Relaxed point defects in Ta2O5 (I4/mmm)

Each is one defect in a periodic cell, named by the atoms that it adds and removes. Nearby atoms may have rearranged, and its site needn't be the most stable one. Unless it was free, the lattice is the bulk crystal's, which may come from another functional.

Ta in place of one O atom (O119Ta49, charge +1), loosely relaxed in r2SCAN:
168
Lattice="0 0 -11.4233 10.2043 -10.2043 -5.7116 -10.2043 -10.2043 -5.7116" pbc="T T T"
O -0.014 -17.432 -20.94
O -1.437 -18.969 -19.033
O 1.409 -18.984 -19.035
Ta -0.01 -17.711 -19.037
O -4.221 -16.184 -19.019
O -1.415 -16.113 -19.028
O 1.43 -16.149 -19.039
Ta -2.776 -14.958 -19.032
Ta 2.788 -14.998 -19.041
O -0.005 -17.43 -17.134
O 3.068 -14.529 -17.134
O -5.968 -14.428 -17.136
O -3.03 -14.426 -17.135
Ta 4.77 -12.974 -17.134
Ta -4.79 -12.923 -17.135
O -6.06 -11.674 -17.136
O 8.741 -11.657 -17.135
O 0.067 -11.62 -17.135
O 3.117 -11.649 -17.135
O 5.913 -11.611 -17.134
O -3.374 -11.309 -17.136
Ta -1.863 -10.352 -17.135
Ta 2.055 -10.224 -17.135
Ta 0.106 -8.265 -15.254
O -4.245 -7.192 -15.263
O 1.433 -7.098 -15.282
O -1.437 -18.97 -15.235
O 1.408 -18.984 -15.236
Ta -0.01 -17.711 -15.231
O -4.221 -16.184 -15.25
O -1.415 -16.113 -15.241
O 1.43 -16.149 -15.228
Ta -2.776 -14.958 -15.238
Ta 2.787 -14.998 -15.227
O 1.444 -13.356 -15.213
O -1.401 -13.327 -15.233
O -4.281 -13.202 -15.238
O 4.292 -13.245 -15.228
Ta 0.027 -12.274 -15.208
O -1.305 -10.354 -15.209
O -7.271 -10.177 -15.231
O 1.37 -10.182 -15.219
O 7.238 -10.206 -15.229
O 4.281 -7.163 -15.23
O -1.449 -7.068 -15.233
O -3.08 -8.797 -13.373
O -5.956 -6.02 -13.366
O -0.014 -17.432 -13.328
O -3.046 -14.48 -13.333
O 3.04 -14.495 -13.323
O -6 -14.397 -13.341
O 5.95 -14.396 -13.297
Ta -4.768 -12.948 -13.33
Ta 4.713 -12.912 -13.326
O -5.93 -11.596 -13.33
O -3.115 -11.621 -13.298
O 0.03 -11.571 -13.318
O 3.092 -11.606 -13.322
O 5.906 -11.595 -13.332
O 8.781 -11.619 -13.324
Ta -7.532 -10.199 -13.326
Ta -2.008 -10.229 -13.329
Ta 2.015 -10.181 -13.309
Ta 7.519 -10.192 -13.325
O -0.023 -8.866 -13.31
O -5.914 -8.821 -13.343
O 3.105 -8.778 -13.317
O 5.916 -8.792 -13.325
Ta -4.746 -7.487 -13.329
Ta 4.76 -7.433 -13.324
O -3.061 -5.915 -13.311
O 3.027 -5.917 -13.33
O 1.453 -18.923 -11.423
Ta -0.017 -17.712 -11.422
O -4.216 -16.19 -11.423
O 4.186 -16.192 -11.423
O -1.418 -16.118 -11.423
O 1.381 -16.102 -11.422
Ta -2.774 -14.958 -11.423
Ta 2.718 -14.934 -11.422
O -1.413 -13.32 -11.423
O 1.419 -13.308 -11.422
O -4.3 -13.241 -11.424
O 4.268 -13.215 -11.422
Ta -0.008 -12.233 -11.423
O -7.24 -10.168 -11.424
O -1.348 -10.239 -11.423
O 1.34 -10.191 -11.423
O 7.232 -10.212 -11.423
Ta -0.015 -8.165 -11.423
O -4.289 -7.212 -11.424
O 4.271 -7.165 -11.423
O -1.44 -7.089 -11.424
O 1.391 -7.074 -11.424
Ta -2.753 -5.441 -11.424
Ta 2.769 -5.424 -11.424
O -1.4 -4.289 -11.424
O 1.42 -4.252 -11.424
O -4.204 -4.22 -11.424
Ta -0.011 -2.68 -11.424
O 1.36 -1.371 -11.423
O -3.046 -14.48 -9.514
O 3.041 -14.495 -9.522
O -6 -14.397 -9.507
O 5.949 -14.396 -9.549
Ta -4.767 -12.947 -9.517
Ta 4.713 -12.912 -9.519
O -5.93 -11.596 -9.518
O -3.115 -11.62 -9.549
O 0.03 -11.571 -9.528
O 3.092 -11.606 -9.524
O 5.906 -11.595 -9.512
O 8.781 -11.62 -9.522
Ta -7.532 -10.199 -9.523
Ta -2.007 -10.228 -9.517
Ta 2.015 -10.181 -9.538
Ta 7.519 -10.192 -9.52
O -0.023 -8.866 -9.537
O -5.915 -8.821 -9.504
O -3.08 -8.797 -9.473
O 3.105 -8.778 -9.53
O 5.916 -8.792 -9.521
Ta -4.746 -7.487 -9.518
Ta 4.76 -7.433 -9.522
O -5.956 -6.019 -9.48
O -3.061 -5.915 -9.536
O 3.027 -5.917 -9.518
O 0.002 -2.949 -9.517
Ta -2.82 -5.362 -7.704
O -1.439 -4.252 -7.679
O 1.444 -13.356 -7.633
O -1.401 -13.327 -7.613
O -4.281 -13.202 -7.609
O 4.291 -13.245 -7.617
Ta 0.027 -12.274 -7.638
O -1.305 -10.354 -7.638
O -7.271 -10.178 -7.617
O 1.37 -10.181 -7.628
O 7.238 -10.205 -7.616
Ta 0.106 -8.265 -7.593
O -4.245 -7.192 -7.584
O 4.282 -7.163 -7.617
O -1.449 -7.067 -7.615
O 1.433 -7.098 -7.566
Ta 2.769 -5.427 -7.615
O 1.384 -4.297 -7.61
Ta 0.003 -2.677 -7.613
O 1.433 -1.437 -7.587
Ta -7.549 -10.198 -5.712
Ta 7.511 -10.204 -5.711
O 0.059 -9.035 -5.712
O -5.843 -8.89 -5.713
O 3.136 -8.812 -5.711
O 5.928 -8.792 -5.711
O 8.791 -8.794 -5.711
Ta -1.772 -7.612 -5.712
Ta -4.841 -7.428 -5.712
Ta 4.768 -7.435 -5.712
O -2.979 -5.913 -5.712
O 3.058 -5.905 -5.712
O -0.053 -3.001 -5.712
Ta 2.769 -5.426 -3.809
O 1.384 -4.297 -3.815
Ta 0.003 -2.677 -3.812
O 1.433 -1.437 -3.838
Ta -2.821 -5.362 -3.72
O -1.439 -4.253 -3.745
O 0.002 -2.949 -1.907

Ta in place of one O atom (O119Ta49, charge +3), loosely relaxed in r2SCAN:
168
Lattice="0 0 -11.4233 10.2043 -10.2043 -5.7116 -10.2043 -10.2043 -5.7116" pbc="T T T"
O 0.035 -17.513 -20.918
Ta -2.761 -14.974 -19.055
Ta -0.023 -17.725 -18.997
O -4.202 -16.194 -19.026
O -1.401 -16.133 -19.007
O 1.389 -16.138 -19.014
Ta 2.75 -14.987 -19.035
O -3.306 -11.426 -17.429
O -0.049 -11.543 -17.164
O 0.058 -17.525 -17.088
O 3.028 -14.492 -17.135
O -3.097 -14.422 -17.139
Ta -4.765 -13.137 -17.108
Ta 4.744 -12.981 -17.133
O 3.111 -11.627 -17.14
O 5.911 -11.628 -17.119
O 8.79 -11.612 -17.121
O -5.783 -11.496 -17.066
Ta 7.467 -10.211 -17.114
Ta -7.688 -10.204 -17.035
O -4.208 -16.168 -15.265
O -1.391 -16.14 -15.253
O -1.435 -13.299 -15.287
Ta 0.002 -12.234 -15.253
O -1.399 -10.202 -15.274
O 1.329 -10.218 -15.26
Ta -0.007 -8.18 -15.257
O -1.422 -7.09 -15.268
O -1.388 -19.01 -15.192
Ta 0.017 -17.742 -15.176
O 1.409 -16.146 -15.217
Ta -2.739 -14.976 -15.208
Ta 2.752 -14.976 -15.23
O 1.398 -13.335 -15.244
O 4.288 -13.274 -15.225
O -4.265 -13.207 -15.236
O 7.234 -10.229 -15.209
O -7.268 -10.07 -15.247
O -4.313 -7.187 -15.195
O 1.401 -7.092 -15.246
O 4.285 -7.146 -15.231
O -5.996 -14.389 -13.364
O -8.74 -11.607 -13.392
O -0.019 -11.559 -13.359
Ta -2.035 -10.206 -13.358
Ta 2.039 -10.218 -13.354
O -0.021 -8.867 -13.361
O 3.115 -8.797 -13.352
O -0.054 -17.394 -13.296
O -3.035 -14.484 -13.333
O 3.035 -14.534 -13.322
Ta 4.765 -12.997 -13.318
Ta -4.778 -12.939 -13.319
O 5.934 -11.651 -13.298
O -5.938 -11.574 -13.325
O -3.13 -11.615 -13.343
O 3.125 -11.629 -13.344
Ta -7.527 -10.179 -13.305
Ta 7.506 -10.219 -13.3
O -8.766 -8.781 -13.289
O -3.114 -8.787 -13.332
O 5.923 -8.803 -13.315
O 8.772 -8.785 -13.302
Ta -4.767 -7.453 -13.309
Ta 4.761 -7.452 -13.328
O -6.001 -6.017 -13.299
O -3 -5.888 -13.34
O 3.039 -5.899 -13.327
O -5.923 -8.823 -13.23
O 1.385 -18.973 -11.522
O 1.41 -13.313 -11.453
Ta -0.009 -12.233 -11.453
O -1.347 -10.203 -11.451
O 1.354 -10.222 -11.455
Ta -0.027 -8.208 -11.454
O 1.412 -7.142 -11.456
O 1.47 -1.49 -11.532
Ta -0.108 -17.673 -11.396
O -4.24 -16.165 -11.433
O -1.463 -16.137 -11.35
O 1.285 -16.07 -11.394
Ta 2.684 -14.976 -11.42
Ta -2.799 -14.946 -11.42
O -1.421 -13.321 -11.436
O 4.276 -13.304 -11.426
O -4.311 -13.222 -11.427
O 7.245 -10.217 -11.398
O 4.284 -7.152 -11.43
O -4.221 -7.141 -11.434
O -1.403 -7.081 -11.438
Ta 2.666 -5.519 -11.422
Ta -2.772 -5.442 -11.427
O -1.416 -4.266 -11.36
O 1.34 -4.34 -11.399
O -4.214 -4.227 -11.422
O 4.09 -4.146 -11.393
Ta -0.083 -2.735 -11.395
O -7.387 -10.254 -11.348
O -6.019 -14.384 -9.552
O 0.002 -11.566 -9.552
Ta 2.052 -10.216 -9.551
O 0.014 -8.862 -9.554
O -5.859 -8.811 -9.614
O -3.066 -14.467 -9.514
O 3.034 -14.539 -9.528
Ta -4.769 -12.972 -9.507
Ta 4.768 -12.99 -9.525
O 5.949 -11.653 -9.518
O -3.114 -11.636 -9.528
O 3.131 -11.634 -9.548
Ta -7.438 -10.162 -9.524
Ta -2.02 -10.221 -9.549
Ta 7.523 -10.216 -9.496
O -3.091 -8.799 -9.516
O 3.142 -8.806 -9.548
O 5.958 -8.777 -9.51
Ta -4.734 -7.405 -9.546
Ta 4.776 -7.442 -9.524
O -5.99 -6.007 -9.547
O -3.024 -5.925 -9.511
O 3.029 -5.922 -9.53
O 0.051 -2.91 -9.499
O -5.89 -11.561 -9.371
O -8.693 -8.775 -9.29
O -8.673 -11.576 -9.208
Ta -0.002 -12.242 -7.653
O -1.282 -10.203 -7.67
Ta 0.025 -8.178 -7.659
O -4.337 -13.286 -7.609
O -1.429 -13.316 -7.618
O 1.407 -13.329 -7.632
O 4.292 -13.272 -7.624
O 1.374 -10.208 -7.641
O 7.22 -10.225 -7.599
O -4.304 -7.223 -7.631
O 4.295 -7.153 -7.626
O -1.401 -7.101 -7.627
O 1.429 -7.089 -7.641
Ta -2.72 -5.439 -7.626
Ta 2.762 -5.432 -7.62
O -4.203 -4.261 -7.594
O -1.382 -4.26 -7.558
O 1.399 -4.28 -7.595
Ta 0.019 -2.669 -7.575
O -1.411 -1.428 -7.585
O -6.625 -9.856 -7.353
Ta -4.875 -9.943 -6.559
Ta -1.946 -10.212 -5.788
Ta 2.039 -10.205 -5.736
O -0.021 -8.862 -5.746
O -3.221 -8.843 -5.743
O 3.117 -8.789 -5.718
O 5.921 -8.783 -5.695
O 8.742 -8.779 -5.695
Ta 4.75 -7.435 -5.714
Ta -4.705 -7.286 -5.675
O -6.227 -6.236 -5.734
O -3.046 -6.006 -5.723
O 3.035 -5.914 -5.721
O 0.149 -2.817 -5.664
O -4.209 -4.256 -3.86
O -1.385 -4.229 -3.858
Ta -2.711 -5.412 -3.793
Ta 2.75 -5.442 -3.812
O 1.402 -4.274 -3.796
O -1.366 -1.398 -3.77
Ta 0.069 -2.632 -3.742
O -0.022 -3.014 -1.874

Ta in place of one O atom (O119Ta49, charge +5), loosely relaxed in r2SCAN:
168
Lattice="0 0 -11.4233 10.2043 -10.2043 -5.7116 -10.2043 -10.2043 -5.7116" pbc="T T T"
O -0.066 -17.405 -20.906
O -4.197 -16.196 -19.055
Ta -2.753 -14.986 -19.058
Ta -0.032 -17.731 -19.006
O 1.413 -16.165 -19.011
O -1.397 -16.148 -18.952
Ta 2.75 -14.996 -19.031
O -5.306 -11.166 -17.594
O -6.095 -14.112 -17.166
Ta -4.628 -12.968 -17.167
O 0.07 -17.547 -17.098
O 3.047 -14.542 -17.123
O -3.127 -14.449 -17.134
Ta 4.76 -13.011 -17.125
O -2.806 -11.775 -17.14
O 5.951 -11.687 -17.115
O 0.043 -11.56 -17.14
O 3.156 -11.638 -17.121
O 8.811 -11.569 -17.122
Ta 2.049 -10.233 -17.142
Ta 7.439 -10.204 -17.114
Ta -7.807 -10.17 -16.98
O -4.319 -13.116 -15.266
O -7.039 -10.12 -15.291
O -1.386 -10.13 -15.258
O -1.448 -7.131 -15.318
Ta -0.005 -17.747 -15.187
O -4.217 -16.162 -15.232
O -1.414 -16.172 -15.217
O 1.369 -16.124 -15.215
Ta -2.748 -14.984 -15.217
Ta 2.716 -14.97 -15.222
O -1.386 -13.353 -15.246
O 1.437 -13.328 -15.216
O 4.312 -13.333 -15.215
Ta 0.015 -12.252 -15.24
O 1.347 -10.199 -15.236
O 7.21 -10.236 -15.209
Ta 0.022 -8.177 -15.241
O -4.342 -7.402 -15.226
O 4.267 -7.137 -15.229
O 1.395 -7.048 -15.224
O -3.076 -14.44 -13.354
O -8.732 -11.6 -13.439
O -0.014 -11.539 -13.356
Ta -7.509 -10.183 -13.351
O -8.755 -8.792 -13.411
O 0.038 -17.495 -13.28
O 3.037 -14.567 -13.315
O -5.987 -14.357 -13.336
Ta 4.775 -13.02 -13.312
Ta -4.766 -12.916 -13.333
O 5.972 -11.708 -13.299
O -5.926 -11.552 -13.299
O -3.103 -11.592 -13.35
O 3.162 -11.635 -13.337
Ta -2.015 -10.181 -13.334
Ta 2.063 -10.225 -13.336
Ta 7.494 -10.214 -13.303
O -3.112 -8.775 -13.285
O -0.004 -8.825 -13.333
O 3.111 -8.785 -13.326
O 5.911 -8.806 -13.316
O 8.781 -8.803 -13.307
Ta -4.783 -7.484 -13.301
Ta 4.757 -7.443 -13.327
O -5.97 -6.029 -13.349
O -3.021 -5.939 -13.346
O 3.066 -5.844 -13.319
O -5.94 -8.828 -13.2
O -1.464 -16.066 -11.454
O 1.393 -13.281 -11.454
Ta -0.208 -17.616 -11.376
O 4.009 -16.354 -11.397
O 1.298 -16.086 -11.387
Ta -2.852 -14.922 -11.44
Ta 2.612 -14.898 -11.409
O -1.446 -13.29 -11.436
O 4.284 -13.321 -11.421
O -4.301 -13.18 -11.414
Ta -0.048 -12.199 -11.444
O -7.314 -10.216 -11.384
O -1.335 -10.234 -11.432
O 1.366 -10.196 -11.439
O 7.218 -10.213 -11.402
Ta 0.059 -8.146 -11.43
O -4.262 -7.218 -11.418
O -1.396 -7.093 -11.39
O 4.3 -7.096 -11.428
O 1.438 -7.026 -11.434
Ta -2.761 -5.485 -11.436
Ta 2.77 -5.365 -11.426
O -4.221 -4.307 -11.396
O -1.442 -4.286 -11.389
O 1.37 -4.272 -11.405
Ta -0.112 -2.739 -11.4
O 1.462 -1.512 -11.424
O 1.241 -19.001 -11.251
Ta -7.524 -10.218 -9.567
O 3.13 -8.789 -9.552
Ta -4.71 -7.378 -9.567
O -3.061 -14.475 -9.528
O 3.023 -14.533 -9.522
O -6.007 -14.356 -9.537
Ta -4.764 -12.962 -9.501
Ta 4.775 -13.013 -9.52
O 5.971 -11.698 -9.519
O -3.119 -11.587 -9.484
O 0.007 -11.563 -9.528
O 3.166 -11.637 -9.534
Ta -1.968 -10.22 -9.529
Ta 2.072 -10.223 -9.537
Ta 7.491 -10.209 -9.501
O -3.063 -8.802 -9.452
O 0.033 -8.847 -9.533
O 5.939 -8.775 -9.51
O 8.825 -8.831 -9.478
Ta 4.76 -7.431 -9.523
O -6.06 -6.135 -9.521
O -3.102 -6.005 -9.473
O 3.072 -5.84 -9.538
O -0.038 -2.954 -9.502
O -8.657 -8.742 -9.411
O -8.741 -11.581 -9.31
O -5.913 -11.555 -9.243
O -5.664 -9.003 -9.212
O -1.371 -13.362 -7.628
O -4.214 -13.265 -7.636
O 1.453 -13.333 -7.617
O 4.329 -13.311 -7.615
Ta 0.027 -12.26 -7.626
O -1.294 -10.229 -7.624
O 1.388 -10.202 -7.631
O 7.201 -10.232 -7.601
Ta 0.046 -8.174 -7.634
O -4.425 -7.484 -7.59
O -1.424 -7.127 -7.588
O 4.265 -7.142 -7.626
O 1.415 -7.047 -7.644
Ta -2.687 -5.446 -7.612
Ta 2.771 -5.399 -7.62
O -4.216 -4.339 -7.577
O 1.404 -4.249 -7.612
Ta 0.024 -2.648 -7.598
O -1.404 -1.414 -7.587
O -1.387 -4.264 -7.549
O -7.065 -9.797 -7.363
Ta -5.169 -9.538 -7.261
O -3.47 -9.175 -6.035
Ta -1.966 -10.233 -5.736
O -0.002 -8.859 -5.729
O 3.082 -8.78 -5.711
O 5.865 -8.812 -5.7
O 8.648 -8.714 -5.688
Ta 4.717 -7.443 -5.713
O -3.125 -6.07 -5.738
O 5.958 -5.973 -5.73
O 3.031 -5.883 -5.715
O 0.097 -2.852 -5.685
Ta -4.775 -7.238 -5.622
O -4.213 -4.33 -3.878
Ta -2.701 -5.45 -3.784
Ta 2.749 -5.42 -3.807
O -1.39 -4.269 -3.849
O 1.404 -4.246 -3.791
Ta -0.003 -2.665 -3.774
O -1.408 -1.419 -3.791
O -0.046 -2.982 -1.88

Ta in place of one O atom (O119Ta49, charge +7), loosely relaxed in r2SCAN:
168
Lattice="0 0 -11.4233 10.2043 -10.2043 -5.7116 -10.2043 -10.2043 -5.7116" pbc="T T T"
O 0.013 -17.466 -20.927
O -4.181 -16.186 -19.054
O -1.407 -18.999 -19.034
Ta -0.004 -17.742 -19.023
O 1.434 -16.175 -19.022
O -1.364 -16.139 -19.001
Ta -2.727 -14.999 -19.007
Ta 2.769 -15.005 -19.049
O -5.543 -11.425 -17.535
O -2.946 -11.722 -17.189
O 0.042 -17.517 -17.11
O 3.063 -14.556 -17.139
O -3.11 -14.489 -17.096
O -6.115 -14.281 -17.097
Ta -4.689 -13.156 -17.078
Ta 4.729 -12.968 -17.142
O -0.028 -11.552 -17.126
O 3.097 -11.631 -17.11
O 5.92 -11.643 -17.126
O 8.836 -11.563 -17.146
Ta 2.02 -10.206 -17.125
Ta 7.454 -10.21 -17.124
Ta -7.709 -10.253 -17.03
O -7.017 -10.109 -15.321
O -1.522 -10.071 -15.298
O -4.253 -7.405 -15.306
O -1.474 -7.083 -15.345
O -1.377 -19.024 -15.199
Ta -0.06 -17.692 -15.205
O -4.22 -16.15 -15.196
O -1.415 -16.158 -15.177
O 1.357 -16.105 -15.23
Ta -2.753 -14.982 -15.151
Ta 2.73 -14.988 -15.24
O 1.419 -13.353 -15.227
O -1.421 -13.342 -15.246
O 4.296 -13.316 -15.23
O -4.314 -13.186 -15.206
Ta 0.01 -12.268 -15.243
O 1.283 -10.206 -15.221
O 7.235 -10.242 -15.22
Ta -0.069 -8.197 -15.234
O 1.346 -7.1 -15.186
O 4.264 -7.138 -15.211
O -8.702 -11.562 -13.417
O -3.14 -11.617 -13.351
Ta -7.47 -10.161 -13.37
O -8.715 -8.781 -13.363
Ta -4.739 -7.465 -13.353
O -5.94 -6.025 -13.401
O -3.012 -5.929 -13.373
O 0.045 -17.49 -13.295
O 3.076 -14.6 -13.33
O -5.969 -14.391 -13.255
O -3.056 -14.445 -13.281
Ta 4.751 -12.96 -13.329
Ta -4.783 -12.934 -13.283
O -5.933 -11.574 -13.314
O -0.067 -11.568 -13.343
O 3.09 -11.645 -13.336
O 5.912 -11.618 -13.312
Ta -2.04 -10.217 -13.325
Ta 2.024 -10.212 -13.325
Ta 7.509 -10.21 -13.314
O -0.082 -8.863 -13.322
O -5.884 -8.824 -13.268
O -3.096 -8.782 -13.261
O 3.111 -8.799 -13.316
O 5.934 -8.788 -13.324
Ta 4.764 -7.451 -13.316
O 3.036 -5.874 -13.312
Ta -2.774 -5.414 -11.484
O -4.23 -4.245 -11.459
O 1.556 -1.577 -11.49
O 1.298 -19.103 -11.372
Ta -0.123 -17.699 -11.395
O -4.215 -16.156 -11.373
O 1.409 -16.191 -11.407
O -1.395 -16.095 -11.407
Ta -2.767 -14.964 -11.418
Ta 2.697 -14.979 -11.428
O 1.368 -13.388 -11.449
O 4.287 -13.316 -11.436
Ta -0.014 -12.24 -11.418
O -1.43 -10.288 -11.388
O -7.194 -10.181 -11.375
O 1.308 -10.228 -11.423
O 7.235 -10.205 -11.41
Ta -0.024 -8.171 -11.422
O -4.258 -7.171 -11.445
O 1.425 -7.134 -11.425
O 4.305 -7.116 -11.414
O -1.39 -7.027 -11.429
Ta 2.68 -5.484 -11.405
O 1.322 -4.347 -11.4
O -1.438 -4.227 -11.442
Ta -0.09 -2.728 -11.416
O -1.47 -13.271 -11.344
O -4.303 -13.067 -11.337
Ta -7.551 -10.095 -9.596
Ta -4.648 -7.343 -9.568
O -6.089 -6.21 -9.558
O -3.077 -5.906 -9.556
O 3.053 -14.559 -9.546
O -3.107 -14.41 -9.495
Ta -4.761 -13.188 -9.482
Ta 4.751 -12.973 -9.532
O -0.047 -11.558 -9.498
O 3.109 -11.641 -9.549
O 5.933 -11.645 -9.532
Ta 2.042 -10.209 -9.519
Ta 7.486 -10.203 -9.51
Ta -1.984 -10.144 -9.485
O -0.041 -8.854 -9.511
O 3.127 -8.795 -9.529
O 5.952 -8.763 -9.508
O -2.864 -8.622 -9.55
Ta 4.759 -7.439 -9.504
O 3.044 -5.886 -9.509
O 0.057 -2.878 -9.523
O -8.637 -8.655 -9.447
O -8.715 -11.486 -9.346
O -5.433 -9.094 -9.209
O -5.954 -11.642 -8.95
O -3.48 -11.164 -8.95
Ta -5.081 -10.456 -7.731
O -4.235 -7.101 -7.665
Ta -2.692 -5.36 -7.696
O 1.415 -13.365 -7.617
O -4.275 -13.311 -7.581
O -1.424 -13.322 -7.625
O 4.283 -13.268 -7.631
Ta 0.022 -12.262 -7.595
O 1.353 -10.206 -7.613
O 7.209 -10.229 -7.609
O -1.343 -10.132 -7.573
Ta 0.004 -8.146 -7.604
O 1.409 -7.06 -7.62
O 4.289 -7.143 -7.598
Ta 2.757 -5.419 -7.601
O -4.16 -4.208 -7.61
O -1.333 -4.227 -7.642
O 1.424 -4.239 -7.614
Ta 0.046 -2.624 -7.608
O -1.4 -1.416 -7.589
O -1.433 -7.063 -7.538
O -6.819 -9.718 -7.352
O -3.777 -9.223 -6.215
Ta -2.137 -10.171 -5.754
O -0.047 -8.838 -5.711
O 3.095 -8.783 -5.68
O 5.9 -8.79 -5.692
O 8.684 -8.731 -5.7
Ta 4.739 -7.441 -5.695
Ta -4.519 -7.179 -5.748
O -6.061 -6.24 -5.722
O -3.088 -5.904 -5.722
O 3.004 -5.916 -5.692
O 0.148 -2.825 -5.692
Ta 2.642 -5.531 -3.796
Ta -2.681 -5.354 -3.767
O -4.193 -4.254 -3.845
O 1.409 -4.253 -3.802
O -1.345 -4.202 -3.809
O 4.151 -4.206 -3.84
Ta 0.022 -2.614 -3.786
O -1.397 -1.401 -3.797
O 0.061 -2.926 -1.902

Ta in place of one O atom (O119Ta49, charge -1), loosely relaxed in r2SCAN:
168
Lattice="0 0 -11.4233 10.2043 -10.2043 -5.7116 -10.2043 -10.2043 -5.7116" pbc="T T T"
O -0.014 -17.481 -20.942
O 4.179 -16.186 -19.07
O 1.382 -16.124 -19.067
O 1.407 -18.99 -19.035
Ta -0.014 -17.718 -19.037
O -4.194 -16.209 -19.042
O -1.395 -16.113 -19.042
Ta -2.765 -14.961 -19.042
Ta 2.725 -14.956 -19.047
O 0.018 -17.432 -17.134
O -3.026 -14.47 -17.135
O 2.991 -14.511 -17.134
O -5.951 -14.376 -17.135
Ta 4.763 -12.987 -17.134
Ta -4.726 -12.933 -17.135
O 8.742 -11.653 -17.135
O -5.908 -11.592 -17.134
O -3.092 -11.6 -17.135
O -0.027 -11.562 -17.135
O 3.124 -11.649 -17.135
O 5.916 -11.627 -17.134
Ta -7.526 -10.222 -17.135
Ta 2.043 -10.214 -17.135
Ta 7.482 -10.219 -17.134
O 1.313 -10.207 -15.252
O 1.407 -18.99 -15.235
Ta -0.014 -17.718 -15.232
O -4.194 -16.208 -15.228
O 4.18 -16.185 -15.2
O -1.395 -16.113 -15.228
O 1.383 -16.124 -15.201
Ta -2.765 -14.961 -15.228
Ta 2.725 -14.956 -15.221
O -1.39 -13.286 -15.223
O 1.426 -13.291 -15.16
O 4.287 -13.288 -15.25
O -4.274 -13.229 -15.227
Ta 0.018 -12.18 -15.214
O -7.254 -10.212 -15.229
O -1.373 -10.167 -15.23
O 7.238 -10.202 -15.225
Ta 0.06 -8.21 -15.234
O -4.287 -7.179 -15.233
O 4.281 -7.156 -15.225
O -1.377 -7.127 -15.233
O 1.44 -7.082 -15.236
Ta 4.82 -13.004 -13.406
O 5.972 -11.651 -13.372
O -0.014 -17.481 -13.327
O -3.037 -14.48 -13.327
O 3.054 -14.49 -13.298
O -5.989 -14.407 -13.317
Ta -4.761 -12.964 -13.321
O -5.93 -11.609 -13.322
O -3.14 -11.596 -13.343
O 3.189 -11.569 -13.318
O 8.784 -11.614 -13.322
O -0.112 -11.453 -13.339
Ta -7.525 -10.208 -13.327
Ta -2.06 -10.185 -13.333
Ta 7.508 -10.193 -13.324
O -5.953 -8.788 -13.336
O -3.159 -8.777 -13.321
O -0.004 -8.799 -13.311
O 5.891 -8.819 -13.32
O 8.754 -8.762 -13.296
Ta 4.732 -7.453 -13.32
Ta -4.791 -7.434 -13.329
O -3.047 -5.938 -13.33
O 3.046 -5.872 -13.328
O 3.079 -8.721 -13.162
Ta 1.846 -10.043 -13.111
Ta -0.03 -17.763 -11.423
O -4.189 -16.175 -11.423
O -1.407 -16.183 -11.423
O 1.425 -16.234 -11.423
Ta 2.76 -15.075 -11.423
Ta -2.675 -14.92 -11.423
O -1.324 -13.411 -11.422
O 1.37 -13.425 -11.424
O 4.375 -13.274 -11.422
O -4.267 -13.219 -11.424
Ta -0.033 -12.053 -11.424
Ta 2.7 -11.928 -11.422
O -7.248 -10.2 -11.423
O -1.401 -10.231 -11.423
O 7.2 -10.239 -11.423
Ta 0.043 -8.09 -11.423
O -1.538 -7.167 -11.423
O -4.358 -7.149 -11.423
O 4.317 -7.061 -11.424
O 1.351 -6.897 -11.424
Ta -2.744 -5.485 -11.423
Ta 2.794 -5.378 -11.423
O -1.381 -4.328 -11.423
O -4.205 -4.229 -11.423
O 1.46 -4.186 -11.423
Ta -0.019 -2.693 -11.424
O 1.399 -1.418 -11.423
Ta 1.847 -10.043 -9.735
O 3.079 -8.721 -9.684
O -3.038 -14.48 -9.519
O 3.054 -14.489 -9.548
O -5.989 -14.408 -9.531
Ta -4.762 -12.964 -9.525
O 5.972 -11.652 -9.473
O -5.932 -11.611 -9.524
O -3.141 -11.596 -9.504
O 3.188 -11.57 -9.526
O 8.784 -11.614 -9.524
O -0.112 -11.453 -9.508
Ta -7.525 -10.208 -9.519
Ta -2.061 -10.185 -9.514
Ta 7.508 -10.193 -9.522
O -5.953 -8.788 -9.509
O -3.16 -8.777 -9.525
O -0.004 -8.8 -9.536
O 5.892 -8.818 -9.528
O 8.754 -8.763 -9.55
Ta 4.732 -7.453 -9.528
Ta -4.791 -7.434 -9.517
O -3.047 -5.938 -9.516
O 3.047 -5.872 -9.519
O -0.027 -2.96 -9.517
Ta 4.82 -13.004 -9.438
O 1.424 -13.293 -7.685
O -1.392 -13.286 -7.622
O 4.287 -13.289 -7.595
O -4.275 -13.23 -7.62
Ta 0.017 -12.181 -7.633
O -7.254 -10.212 -7.617
O -1.373 -10.168 -7.617
O 1.312 -10.207 -7.595
O 7.238 -10.201 -7.621
Ta 0.06 -8.21 -7.613
O -4.287 -7.179 -7.613
O 4.282 -7.156 -7.622
O -1.377 -7.127 -7.614
O 1.44 -7.082 -7.612
Ta -2.718 -5.497 -7.618
Ta 2.765 -5.433 -7.615
O -1.389 -4.308 -7.62
O 1.407 -4.27 -7.61
O -4.176 -4.245 -7.64
Ta -0.007 -2.687 -7.615
O 1.422 -1.433 -7.611
Ta -1.999 -10.192 -5.712
O -0.009 -8.855 -5.712
O -8.785 -8.802 -5.711
O -5.918 -8.823 -5.712
O -3.103 -8.789 -5.712
O 3.127 -8.795 -5.712
O 5.931 -8.787 -5.711
O 8.775 -8.827 -5.711
Ta -4.734 -7.492 -5.712
Ta 4.791 -7.402 -5.712
O -5.975 -6.037 -5.711
O -3.025 -5.936 -5.712
O 3.05 -5.909 -5.712
O -0.027 -2.964 -5.712
Ta -2.718 -5.497 -3.805
Ta 2.764 -5.434 -3.809
O -1.39 -4.308 -3.804
O 1.407 -4.271 -3.815
O -4.177 -4.245 -3.781
Ta -0.008 -2.687 -3.809
O 1.421 -1.433 -3.812
O -0.027 -2.96 -1.906
